Relaxed structures from a DFT study of gaseous Fe(CO)4(CNMe); name: tetracarbonyl(methyl isocyanide)iron

They can include metastable forms and fragments. An ion may have rearranged or come apart. Learned potentials proposed many of the starting structures.

The neutral form of Fe(CO)4(CNMe) (6 C, 1 Fe, 3 H, 1 N and 4 O atoms, singlet), relaxed in ωB97X-D3(BJ):
15
pbc="F F F"
Fe 0.12 0.933 0.885
C -0.518 2.115 -0.314
O -0.926 2.856 -1.087
C -1.02 0.031 1.946
O -1.748 -0.555 2.61
C 0.296 2.234 2.122
O 0.409 3.058 2.904
C 1.884 0.585 0.957
O 3.005 0.351 0.991
C -0.058 -0.418 -0.399
N -0.166 -1.256 -1.194
C -0.295 -2.284 -2.166
H -0.852 -1.903 -3.034
H -0.835 -3.136 -1.732
H 0.703 -2.611 -2.49

The cation of Fe(CO)4(CNMe) (6 C, 1 Fe, 3 H, 1 N and 4 O atoms, charge +1, doublet), relaxed in ωB97X-D3(BJ):
15
pbc="F F F"
Fe 0.239 1.026 0.754
C -0.977 2.032 -0.274
O -1.72 2.615 -0.89
C -1.057 0.328 1.99
O -1.821 -0.1 2.701
C 0.677 2.553 1.745
O 0.933 3.468 2.352
C 1.721 0.12 1.483
O 2.594 -0.442 1.923
C 0.073 -0.403 -0.551
N -0.022 -1.246 -1.328
C -0.138 -2.294 -2.296
H -0.678 -1.909 -3.172
H -0.692 -3.13 -1.849
H 0.869 -2.621 -2.587

The anion of Fe(CO)4(CNMe) (6 C, 1 Fe, 3 H, 1 N and 4 O atoms, charge -1, doublet), relaxed in ωB97X-D3(BJ):
15
pbc="F F F"
Fe 0.013 0.937 1.568
C -0.713 1.892 0.253
O -1.143 2.477 -0.656
C -0.584 -0.725 1.792
O -0.932 -1.832 1.879
C 0.626 1.809 3.007
O 1.077 2.364 3.921
C 1.558 0.556 0.791
O 2.559 0.295 0.262
C -0.629 -2.37 -3.937
N -0.508 -1.778 -2.945
C -0.361 -1.049 -1.722
H 0.704 -0.889 -1.511
H -0.809 -1.613 -0.895
H -0.859 -0.075 -1.806
